Relaxed surfaces of Ag3CuGa2Au3 (P-62m)

Miller indices refer to the conventional cell with roughly a = 7.6 Å, c = 3.0 Å. A slab's termination, or an adsorbate's site, needn't be the most stable one. Unless it was free, the lattice is the bulk crystal's, which may come from another functional.

A (10-10) slab (6 Ag, 6 Au, 2 Cu and 4 Ga atoms), relaxed in r2SCAN:
18
Lattice="2.9799 0 0 0 7.5528 0 0 0 25.6776" pbc="T T F"
Ga 1.49 3.783 7.232
Ag 0 6.198 7.247
Au 1.49 1.146 7.643
Ag 0 2.754 9.557
Au 1.49 5.266 9.578
Cu 0 7.54 9.563
Au 1.49 1.124 11.503
Ga 1.49 3.77 11.749
Ag 0 6.184 11.946
Ag 0 2.407 13.731
Ga 1.49 7.546 13.929
Au 1.49 4.9 14.174
Au 1.49 1.49 16.1
Cu 0 3.764 16.114
Ag 0 6.53 16.121
Au 1.49 4.922 18.035
Ga 1.49 0.007 18.445
Ag 0 2.422 18.431

A (10-10) slab with H added as an adsorbate (18 Ag, 18 Au, 6 Cu, 12 Ga and 1 H atoms), relaxed in r2SCAN with the first 27 atoms held:
55
Lattice="2.9799 7.5528 0 -8.9397 0 0 0 0 25.6776" pbc="T T F"
Ga -4.47 3.783 5.982
Ga -1.49 3.783 5.982
Ga 1.49 3.783 5.982
Ag -5.96 6.198 5.997
Ag -2.98 6.198 5.997
Ag 0 6.198 5.997
Au -7.45 1.146 6.393
Au -4.47 1.146 6.393
Au -1.49 1.146 6.393
Ag -5.96 2.754 8.307
Ag -2.98 2.754 8.307
Ag 0 2.754 8.307
Au -4.47 5.266 8.328
Au -1.49 5.266 8.328
Au 1.49 5.266 8.328
Cu -5.96 7.54 8.313
Cu -2.98 7.54 8.313
Cu 0 7.54 8.313
Au -7.45 1.124 10.253
Au -4.47 1.124 10.253
Au -1.49 1.124 10.253
Ga -7.45 3.77 10.499
Ga -4.47 3.77 10.499
Ga -1.49 3.77 10.499
Ag -5.96 6.184 10.696
Ag -2.98 6.184 10.696
Ag 0 6.184 10.696
Ag -5.956 2.409 12.49
Ag -2.98 2.427 12.464
Ag 0.003 2.409 12.47
Ga -7.428 0.005 12.701
Ga -4.465 0.016 12.699
Ga 1.472 7.544 12.682
Au -4.475 4.911 12.924
Au -1.504 4.913 12.925
Au 1.482 4.899 12.914
Au -1.507 1.504 14.836
Ag -5.967 6.554 14.833
Au -7.476 1.518 14.874
Au -4.437 1.538 14.87
Cu -5.973 3.768 14.863
Cu -2.955 3.8 14.876
Cu -0.032 3.775 14.864
Ag -0.032 6.518 14.888
Ag -2.964 6.564 14.916
Au 1.507 4.941 16.761
Au -4.504 4.96 16.759
Au -1.492 5.023 16.894
Ga -7.489 0.042 17.21
Ga -1.509 0.02 17.163
Ga -4.47 0.076 17.235
Ag -5.964 2.437 17.192
Ag -2.989 2.436 17.232
Ag -0.004 2.427 17.22
H -1.51 3.631 17.96

A (10-10) slab with H added as an adsorbate (18 Ag, 18 Au, 6 Cu, 12 Ga and 1 H atoms), relaxed in r2SCAN with the first 27 atoms held:
55
Lattice="2.9799 7.5528 0 -8.9397 0 0 0 0 25.6776" pbc="T T F"
Ga -4.47 3.783 5.982
Ga -1.49 3.783 5.982
Ga 1.49 3.783 5.982
Ag -5.96 6.198 5.997
Ag -2.98 6.198 5.997
Ag 0 6.198 5.997
Au -7.45 1.146 6.393
Au -4.47 1.146 6.393
Au -1.49 1.146 6.393
Ag -5.96 2.754 8.307
Ag -2.98 2.754 8.307
Ag 0 2.754 8.307
Au -4.47 5.266 8.328
Au -1.49 5.266 8.328
Au 1.49 5.266 8.328
Cu -5.96 7.54 8.313
Cu -2.98 7.54 8.313
Cu 0 7.54 8.313
Au -7.45 1.124 10.253
Au -4.47 1.124 10.253
Au -1.49 1.124 10.253
Ga -7.45 3.77 10.499
Ga -4.47 3.77 10.499
Ga -1.49 3.77 10.499
Ag -5.96 6.184 10.696
Ag -2.98 6.184 10.696
Ag 0 6.184 10.696
Ag -5.962 2.414 12.479
Ag -2.975 2.419 12.476
Ag 0.011 2.41 12.464
Ga -1.485 0.01 12.686
Ga -4.467 7.539 12.704
Ga -1.484 7.544 12.669
Au -4.475 4.902 12.927
Au -1.489 4.905 12.941
Au 1.486 4.917 12.921
Au -4.471 1.505 14.825
Au -1.479 1.523 14.848
Au -7.456 1.478 14.87
Cu -5.994 3.765 14.876
Cu -2.984 3.771 14.878
Cu 0.036 3.773 14.856
Ag -5.978 6.518 14.896
Ag -2.966 6.525 14.895
Ag 0.006 6.542 14.894
Au -4.474 4.928 16.805
Au -1.56 4.927 16.84
Au 1.566 4.938 16.862
Ga -7.452 0.024 17.219
Ga -4.495 0.05 17.176
Ga -1.495 0.066 17.183
Ag -5.945 2.415 17.195
Ag -3 2.41 17.196
Ag 0.001 2.405 17.207
H 0 4.532 17.71

A (10-10) slab with H added as an adsorbate (18 Ag, 18 Au, 6 Cu, 12 Ga and 1 H atoms), relaxed in r2SCAN with the first 27 atoms held:
55
Lattice="2.9799 7.5528 0 -8.9397 0 0 0 0 25.6776" pbc="T T F"
Ga -4.47 3.783 5.982
Ga -1.49 3.783 5.982
Ga 1.49 3.783 5.982
Ag -5.96 6.198 5.997
Ag -2.98 6.198 5.997
Ag 0 6.198 5.997
Au -7.45 1.146 6.393
Au -4.47 1.146 6.393
Au -1.49 1.146 6.393
Ag -5.96 2.754 8.307
Ag -2.98 2.754 8.307
Ag 0 2.754 8.307
Au -4.47 5.266 8.328
Au -1.49 5.266 8.328
Au 1.49 5.266 8.328
Cu -5.96 7.54 8.313
Cu -2.98 7.54 8.313
Cu 0 7.54 8.313
Au -7.45 1.124 10.253
Au -4.47 1.124 10.253
Au -1.49 1.124 10.253
Ga -7.45 3.77 10.499
Ga -4.47 3.77 10.499
Ga -1.49 3.77 10.499
Ag -5.96 6.184 10.696
Ag -2.98 6.184 10.696
Ag 0 6.184 10.696
Ag -5.954 2.407 12.482
Ag -2.979 2.412 12.498
Ag -0.001 2.418 12.468
Ga -4.441 7.539 12.688
Ga -1.489 7.546 12.675
Ga 1.47 7.527 12.677
Au -4.46 4.9 12.934
Au -1.498 4.913 12.914
Au 1.47 4.889 12.945
Au -7.468 1.515 14.831
Au -1.488 1.463 14.83
Ag -5.958 6.519 14.846
Au -4.458 1.472 14.855
Cu -5.939 3.732 14.852
Cu -2.891 3.764 14.902
Cu -0.116 3.779 14.897
Ag -2.971 6.537 14.911
Ag -0.023 6.518 14.92
Au 1.514 4.873 16.745
Au -4.483 4.882 16.753
Au -1.507 4.865 16.9
Ag -5.966 2.38 17.197
Ag -2.979 2.367 17.213
Ag 0.002 2.393 17.192
Ga -4.521 7.549 17.154
Ga 1.507 7.534 17.167
Ga -4.487 0.067 17.257
H -1.5 6.099 18.172

A (10-10) slab with CO added as an adsorbate (18 Ag, 18 Au, 1 C, 6 Cu, 12 Ga and 1 O atoms), relaxed in r2SCAN with the first 27 atoms held:
56
Lattice="2.9799 7.5528 0 -8.9397 0 0 0 0 25.6776" pbc="T T F"
Ga -4.47 3.783 5.982
Ga -1.49 3.783 5.982
Ga 1.49 3.783 5.982
Ag -5.96 6.198 5.997
Ag -2.98 6.198 5.997
Ag 0 6.198 5.997
Au -7.45 1.146 6.393
Au -4.47 1.146 6.393
Au -1.49 1.146 6.393
Ag -5.96 2.754 8.307
Ag -2.98 2.754 8.307
Ag 0 2.754 8.307
Au -4.47 5.266 8.328
Au -1.49 5.266 8.328
Au 1.49 5.266 8.328
Cu -5.96 7.54 8.313
Cu -2.98 7.54 8.313
Cu 0 7.54 8.313
Au -7.45 1.124 10.253
Au -4.47 1.124 10.253
Au -1.49 1.124 10.253
Ga -7.45 3.77 10.499
Ga -4.47 3.77 10.499
Ga -1.49 3.77 10.499
Ag -5.96 6.184 10.696
Ag -2.98 6.184 10.696
Ag 0 6.184 10.696
Ag -5.966 2.396 12.489
Ag -2.965 2.392 12.49
Ag 0.003 2.4 12.497
Ga -7.458 0.011 12.696
Ga -1.479 0.004 12.703
Ga -1.484 7.537 12.666
Au -4.473 4.886 12.905
Au -1.493 4.889 12.919
Au 1.476 4.887 12.921
Au -4.469 1.469 14.833
Ag -5.952 6.511 14.838
Ag -2.998 6.533 14.83
Au -7.481 1.498 14.916
Au -1.468 1.485 14.919
Cu -5.949 3.742 14.858
Cu -2.985 3.749 14.858
Cu -0.02 3.75 14.9
Ag -0.003 6.524 14.852
Au -4.47 4.9 16.783
Au 1.52 4.924 16.75
Au -1.529 4.954 16.754
Ga -4.492 0.001 17.194
Ag -5.935 2.401 17.18
Ag -3.013 2.412 17.18
Ga -4.456 7.496 17.183
Ga 1.419 7.509 17.188
Ag -0.008 2.462 17.284
C 0.008 2.871 19.407
O 0.017 3.287 20.458

A (10-10) slab with CO added as an adsorbate (18 Ag, 18 Au, 1 C, 6 Cu, 12 Ga and 1 O atoms), relaxed in r2SCAN with the first 27 atoms held:
56
Lattice="2.9799 7.5528 0 -8.9397 0 0 0 0 25.6776" pbc="T T F"
Ga -4.47 3.783 5.982
Ga -1.49 3.783 5.982
Ga 1.49 3.783 5.982
Ag -5.96 6.198 5.997
Ag -2.98 6.198 5.997
Ag 0 6.198 5.997
Au -7.45 1.146 6.393
Au -4.47 1.146 6.393
Au -1.49 1.146 6.393
Ag -5.96 2.754 8.307
Ag -2.98 2.754 8.307
Ag 0 2.754 8.307
Au -4.47 5.266 8.328
Au -1.49 5.266 8.328
Au 1.49 5.266 8.328
Cu -5.96 7.54 8.313
Cu -2.98 7.54 8.313
Cu 0 7.54 8.313
Au -7.45 1.124 10.253
Au -4.47 1.124 10.253
Au -1.49 1.124 10.253
Ga -7.45 3.77 10.499
Ga -4.47 3.77 10.499
Ga -1.49 3.77 10.499
Ag -5.96 6.184 10.696
Ag -2.98 6.184 10.696
Ag 0 6.184 10.696
Ag -5.965 2.413 12.508
Ag -2.984 2.424 12.451
Ag 0.016 2.438 12.485
Ga -1.486 0.006 12.687
Ga -4.492 7.527 12.681
Ga -1.463 7.527 12.687
Au -4.508 4.895 12.949
Au 1.487 4.933 12.901
Au -1.475 4.894 12.954
Au -7.47 1.441 14.844
Au -4.474 1.487 14.826
Au -1.482 1.545 14.805
Cu -3.018 3.747 14.839
Ag -2.984 6.53 14.84
Cu -6.104 3.777 14.937
Cu 0.167 3.806 14.939
Ag -6.017 6.493 14.972
Ag 0.033 6.514 14.96
Au -4.444 4.893 16.766
Au -1.532 4.892 16.751
Au 1.484 4.842 17.022
Ga -1.531 0.136 17.132
Ag -5.947 2.308 17.181
Ag -3.008 2.43 17.182
Ag -0.024 2.37 17.193
Ga -4.504 7.523 17.187
Ga -1.498 7.532 17.169
C 1.534 5.068 19.036
O 1.565 5.047 20.171

A (10-10) slab with CO added as an adsorbate (18 Ag, 18 Au, 1 C, 6 Cu, 12 Ga and 1 O atoms), relaxed in r2SCAN with the first 27 atoms held:
56
Lattice="2.9799 7.5528 0 -8.9397 0 0 0 0 25.6776" pbc="T T F"
Ga -4.47 3.783 5.982
Ga -1.49 3.783 5.982
Ga 1.49 3.783 5.982
Ag -5.96 6.198 5.997
Ag -2.98 6.198 5.997
Ag 0 6.198 5.997
Au -7.45 1.146 6.393
Au -4.47 1.146 6.393
Au -1.49 1.146 6.393
Ag -5.96 2.754 8.307
Ag -2.98 2.754 8.307
Ag 0 2.754 8.307
Au -4.47 5.266 8.328
Au -1.49 5.266 8.328
Au 1.49 5.266 8.328
Cu -5.96 7.54 8.313
Cu -2.98 7.54 8.313
Cu 0 7.54 8.313
Au -7.45 1.124 10.253
Au -4.47 1.124 10.253
Au -1.49 1.124 10.253
Ga -7.45 3.77 10.499
Ga -4.47 3.77 10.499
Ga -1.49 3.77 10.499
Ag -5.96 6.184 10.696
Ag -2.98 6.184 10.696
Ag 0 6.184 10.696
Ag -5.948 2.404 12.479
Ag -2.977 2.412 12.476
Ag -0.001 2.404 12.483
Ga -4.465 0.004 12.704
Ga -1.511 0.002 12.685
Ga -4.452 7.531 12.678
Au -4.468 4.892 12.929
Au -1.499 4.905 12.921
Au 1.471 4.89 12.917
Au -7.437 1.478 14.827
Cu -5.995 3.747 14.846
Ag -5.986 6.549 14.808
Au -4.435 1.511 14.889
Au -1.504 1.504 14.88
Cu -2.938 3.771 14.891
Cu -0.05 3.762 14.883
Ag -2.951 6.525 14.915
Ag -0.008 6.515 14.887
Au -4.55 4.948 16.704
Au 1.494 4.918 16.785
Au -1.42 5.017 16.911
Ga -7.435 0.005 17.18
Ag -5.949 2.437 17.194
Ag 0.082 2.364 17.17
Ga 1.53 7.54 17.189
Ga -4.489 0.061 17.278
Ag -2.992 2.358 17.267
C -2.093 3.902 18.669
O -2.043 4.119 19.798
